Relaxed crystal structures

LiVO(PO4) (Pnma), relaxed in r2SCAN+U:
{"group": "Pnma", "cell": {"a": 7.372, "b": 6.298, "c": 7.214}, "sites": [["Li", "4b", 0, 0, 0.5], ["V", "4c", 0.1714, 0.25, 0.2209], ["P", "4c", 0.8742, 0.25, 0.8742], ["O", "4c", 0.7032, 0.25, 0.9987], ["O", "4c", 0.0465, 0.25, 0.9903], ["O", "8d", 0.8713, 0.0555, 0.745], ["O", "4c", 0.3863, 0.25, 0.1589]]}

LiVMoO6 (Cm), relaxed in r2SCAN+U:
{"group": "Cm", "cell": {"a": 9.331, "b": 3.635, "c": 6.647, "beta": 111.88}, "sites": [["Li", "2a", 0, 0, 0], ["V", "2a", 0.2098, 0, 0.6858], ["Mo", "2a", 0.835, 0, 0.3789], ["O", "2a", 0.0446, 0, 0.7284], ["O", "2a", 0.9952, 0, 0.3061], ["O", "2a", 0.3498, 0, 0.9201], ["O", "2a", 0.6815, 0, 0.1392], ["O", "2a", 0.3315, 0, 0.4684], ["O", "2a", 0.7172, 0, 0.5986]]}

LiVO2F2 (P21), relaxed in r2SCAN+U:
{"group": "P2_1", "cell": {"a": 5.406, "b": 4.707, "c": 5.344, "beta": 113.36}, "sites": [["Li", "2a", 0.4948, 0, 0.2377], ["V", "2a", 0.9661, 0.0637, 0.7326], ["O", "2a", 0.8717, 0.2873, 0.9167], ["O", "2a", 0.1277, 0.7166, 0.5682], ["F", "2a", 0.3266, 0.1718, 0.8737], ["F", "2a", 0.672, 0.8225, 0.6242]]}

LiVO2F2 (P21/c), relaxed in r2SCAN+U:
{"group": "P2_1/c", "cell": {"a": 7.134, "b": 4.799, "c": 7.439, "beta": 103.92}, "sites": [["Li", "4e", 0.6478, 0.7546, 0.3419], ["V", "4e", 0.838, 0.2308, 0.1557], ["O", "4e", 0.8166, 0.1055, 0.9508], ["O", "4e", 0.0492, 0.427, 0.1991], ["F", "4e", 0.6009, 0.0874, 0.1969], ["F", "4e", 0.6908, 0.5537, 0.0961]]}

LiVO2F2 (P21/c), relaxed in r2SCAN:
{"group": "P2_1/c", "cell": {"a": 7.136, "b": 4.796, "c": 7.448, "beta": 103.96}, "sites": [["Li", "4e", 0.6477, 0.7544, 0.3418], ["V", "4e", 0.838, 0.2311, 0.1556], ["O", "4e", 0.8167, 0.1058, 0.9512], ["O", "4e", 0.0488, 0.4272, 0.1991], ["F", "4e", 0.6011, 0.0874, 0.197], ["F", "4e", 0.6906, 0.5539, 0.0964]]}

Li2VO2(PO4) (Pna21), relaxed in r2SCAN+U:
{"group": "Pna2_1", "cell": {"a": 10.292, "b": 4.63, "c": 8.524}, "sites": [["Li", "4a", 0.6319, 0.9654, 0.0695], ["Li", "4a", 0.9117, 0.9735, 0.2718], ["V", "4a", 0.6093, 0.0188, 0.4511], ["P", "4a", 0.718, 0.4172, 0.2529], ["O", "4a", 0.7148, 0.743, 0.262], ["O", "4a", 0.5815, 0.268, 0.2614], ["O", "4a", 0.7789, 0.3123, 0.0956], ["O", "4a", 0.7874, 0.2637, 0.3901], ["O", "4a", 0.9511, 0.7437, 0.0784], ["O", "4a", 0.9877, 0.7009, 0.4223]]}

LiVO2(SO4) (Pna21), relaxed in r2SCAN+U:
{"group": "Pna2_1", "cell": {"a": 11.216, "b": 4.714, "c": 8.375}, "sites": [["Li", "4a", 0.611, 0.9141, 0.0695], ["V", "4a", 0.6063, 0.0042, 0.4592], ["S", "4a", 0.7247, 0.3816, 0.2551], ["O", "4a", 0.7023, 0.6848, 0.2576], ["O", "4a", 0.6098, 0.2119, 0.2509], ["O", "4a", 0.7879, 0.2989, 0.1047], ["O", "4a", 0.7858, 0.2725, 0.3973], ["O", "4a", 0.9451, 0.7465, 0.0747], ["O", "4a", 0.9918, 0.692, 0.4308]]}

LiVO2F2 (P2/c), relaxed in r2SCAN+U:
{"group": "P2/c", "cell": {"a": 4.558, "b": 5.773, "c": 4.825, "beta": 91.68}, "sites": [["Li", "2f", 0.5, 0.6531, 0.25], ["V", "2e", 0, 0.1987, 0.25], ["O", "4g", 0.2432, 0.3662, 0.3963], ["F", "4g", 0.2169, 0.89, 0.4375]]}

LiVO2F2 (P21), relaxed in r2SCAN+U:
{"group": "P2_1", "cell": {"a": 6.348, "b": 3.495, "c": 6.11, "beta": 86.7}, "sites": [["Li", "2a", 0.3466, 0.74, 0.7681], ["V", "2a", 0.1609, 0.2561, 0.1706], ["O", "2a", 0.1188, 0.7434, 0.0985], ["O", "2a", 0.3435, 0.2539, 0.3384], ["F", "2a", 0.3407, 0.2395, 0.903], ["F", "2a", 0.9221, 0.2374, 0.3466]]}

LiVO2F2 (P21/m), relaxed in r2SCAN+U:
{"group": "P2_1/m", "cell": {"a": 6.155, "b": 3.464, "c": 6.6, "beta": 111.38}, "sites": [["Li", "2e", 0.1646, 0.25, 0.1984], ["V", "2e", 0.3473, 0.25, 0.7651], ["O", "2e", 0.1934, 0.25, 0.5142], ["O", "2e", 0.5991, 0.25, 0.1521], ["F", "2e", 0.1079, 0.25, 0.8839], ["F", "2e", 0.6439, 0.25, 0.7453]]}
